Relaxed structures from a DFT study of Os on Ga's site in InGaZnO4 (P2/m); Ga and Zn ordered in rows

They can include metastable forms, forms that only their symmetry keeps from distorting, and reference structures, such as a clean host or a free molecule. Many lattices were held, and may come from another functional. Learned potentials proposed many of the starting structures, and made any amorphous part.

A supercell with the defect (23 Ga, 24 In, 96 O, 1 Os and 24 Zn atoms, charge +2, net moment 3 μB), relaxed in HSE06:
168
Lattice="-6.6269 -7.6318 8.5523 -6.6422 7.5823 -8.6074 -3.3892 -9.5682 -8.6349" pbc="T T T"
O -9.907 -2.042 -14.862
O -13.343 -5.813 -12.834
O -6.697 -5.792 -12.79
O -8.354 -2.951 -12.774
O -10.087 -0.172 -12.846
O -10.005 -5.795 -12.661
O -11.642 -2.943 -12.676
O -8.32 2.812 -12.645
In -11.687 -4.87 -11.667
In -8.348 -4.859 -11.654
In -6.688 -1.966 -11.662
In -10.016 -2.043 -11.589
In -8.3 0.915 -11.612
O -11.736 -6.787 -10.671
O -6.705 -3.889 -10.667
O -8.385 -1.016 -10.693
O -8.338 -6.755 -10.535
O -10.014 -3.927 -10.538
Zn -5.068 -6.678 -8.763
Zn -11.69 -6.744 -8.693
Zn -6.69 -3.851 -8.684
Zn -8.34 -1.009 -8.682
Ga -13.373 -9.618 -8.641
Ga -6.698 -9.585 -8.618
Ga -8.366 -6.73 -8.601
Ga -10.022 -3.892 -8.59
Ga -5.037 -0.997 -8.609
Ga -6.671 1.848 -8.585
Ga -8.318 4.688 -8.592
O -10.056 -2.005 -8.458
O -8.398 -4.851 -8.402
O -6.707 3.729 -8.393
O -13.477 -7.712 -8.342
O -9.972 -7.651 -8.308
O -6.718 -7.69 -8.347
O -11.632 -4.811 -8.311
O -4.976 -4.789 -8.275
O -6.633 -1.918 -8.314
O -8.276 0.929 -8.322
O -13.37 -9.638 -6.466
O -8.399 -6.734 -6.456
O -10.048 -3.886 -6.469
O -11.683 -1.052 -6.485
O -9.948 -9.551 -6.376
O -6.722 -9.597 -6.442
O -11.62 -6.7 -6.369
O -13.263 -3.844 -6.373
O -3.402 -3.805 -6.438
O -8.273 -0.962 -6.351
O -5.058 -1.007 -6.442
O -6.701 1.824 -6.44
O -8.34 4.65 -6.432
O -15.177 -6.735 -6.294
O -4.891 -6.565 -6.274
O -6.624 -3.784 -6.335
O -9.908 1.873 -6.345
O -4.911 4.707 -6.291
Ga -8.339 -10.523 -6.175
Ga -9.998 -7.669 -6.166
Ga -11.646 -4.812 -6.161
Ga -14.882 -10.656 -6.139
Zn -11.644 -10.554 -6.095
Os -3.407 -7.753 -6.141
Zn -13.297 -7.713 -6.094
Zn -6.731 -7.667 -6.067
Zn -8.337 -4.792 -6.067
Ga -5.002 -4.665 -6.094
Zn -9.978 -1.953 -6.06
Ga -6.66 -1.906 -6.122
Ga -8.297 0.911 -6.131
Zn -5.107 -10.613 -6.031
Zn -3.349 -1.875 -6.031
Zn -4.995 0.92 -6.032
Zn -6.638 3.742 -6.012
O -8.346 -10.518 -4.234
O -10.004 -7.674 -4.232
O -11.651 -4.814 -4.226
O -5.009 -4.782 -4.173
O -13.292 -1.969 -4.23
O -6.66 -1.927 -4.183
O -8.297 0.903 -4.188
O -9.997 -13.374 -4.147
O -11.64 -10.524 -4.112
O -13.322 -7.665 -4.126
O -6.635 -7.634 -4.102
O -8.301 -4.783 -4.088
O -9.942 -1.933 -4.08
O -11.591 0.898 -4.118
O -3.326 -1.913 -4.047
O -4.969 0.934 -4.043
In -8.356 -12.424 -3.159
In -11.664 -12.445 -3.134
In -10.001 -9.576 -3.099
In -6.685 -9.572 -3.092
In -11.645 -6.721 -3.114
In -8.342 -6.705 -3.105
In -13.288 -3.861 -3.095
In -9.978 -3.854 -3.085
In -6.672 -3.826 -3.064
In -11.621 -1.008 -3.112
In -8.31 -0.988 -3.051
In -1.676 -0.972 -3.07
In -9.951 1.845 -3.122
In -3.318 1.875 -3.06
In -5.06 -6.684 -3.012
In -3.346 -3.825 -3.033
In -4.993 -0.977 -3.043
In -6.64 1.863 -3.029
O -11.662 -14.383 -2.141
O -6.73 -11.503 -2.091
O -8.35 -8.622 -2.113
O -10.007 -5.773 -2.105
O -3.373 -5.788 -2.088
O -11.651 -2.907 -2.09
O -5.02 -2.895 -2.05
O -8.387 -14.362 -2.04
O -9.988 -11.502 -1.99
O -11.661 -8.622 -2.005
O -5.022 -8.608 -1.965
O -13.283 -5.766 -1.985
O -6.688 -5.736 -1.951
O -6.666 -0.048 -2.04
O -8.317 -2.888 -1.949
O -1.672 -2.861 -1.923
O -9.982 -0.018 -1.935
O -3.3 -0.008 -1.909
Ga -8.374 -14.338 -0.191
Zn -13.259 -0.143 -0.205
Ga -10.016 -11.481 -0.057
Zn -6.693 -11.48 -0.108
Zn -8.332 -8.615 -0.125
Zn -9.98 -5.767 -0.121
Zn -3.342 -5.748 -0.078
Zn -11.617 -2.931 -0.109
Zn -4.986 -2.875 -0.069
Zn -6.636 -0.027 -0.059
Ga -5.031 -8.62 -0.009
Ga -6.68 -5.75 -0.008
Ga -8.326 -2.897 -0.01
O -10.051 -9.604 0.125
O -8.423 -12.519 0.211
O -11.69 -6.753 0.15
O -5.066 -6.73 0.165
O -6.708 -3.865 0.199
O -8.37 -1.008 0.197
O -6.633 -9.544 0.272
O -8.273 -6.682 0.285
O -9.914 -3.835 0.285
O -3.28 -3.809 0.3
O -11.578 -0.982 0.331
O -1.693 -0.997 0.267
O -4.908 -0.931 0.328
O -9.95 -15.313 0.362
O -6.688 -5.772 2.142
O -8.345 -2.913 2.145
O -8.252 -8.576 2.235
O -9.904 -5.738 2.245
O -4.902 -2.837 2.266
Ga -6.644 -9.542 2.434
Ga -8.291 -6.699 2.415
Ga -9.917 -3.874 2.449
Zn -8.346 -12.307 2.546
Zn -4.983 -6.697 2.503
Zn -6.629 -3.826 2.499
Ga -3.309 -3.835 2.462
O -8.307 -6.708 4.364
In -6.642 -5.743 5.411
O -6.655 -7.633 6.479
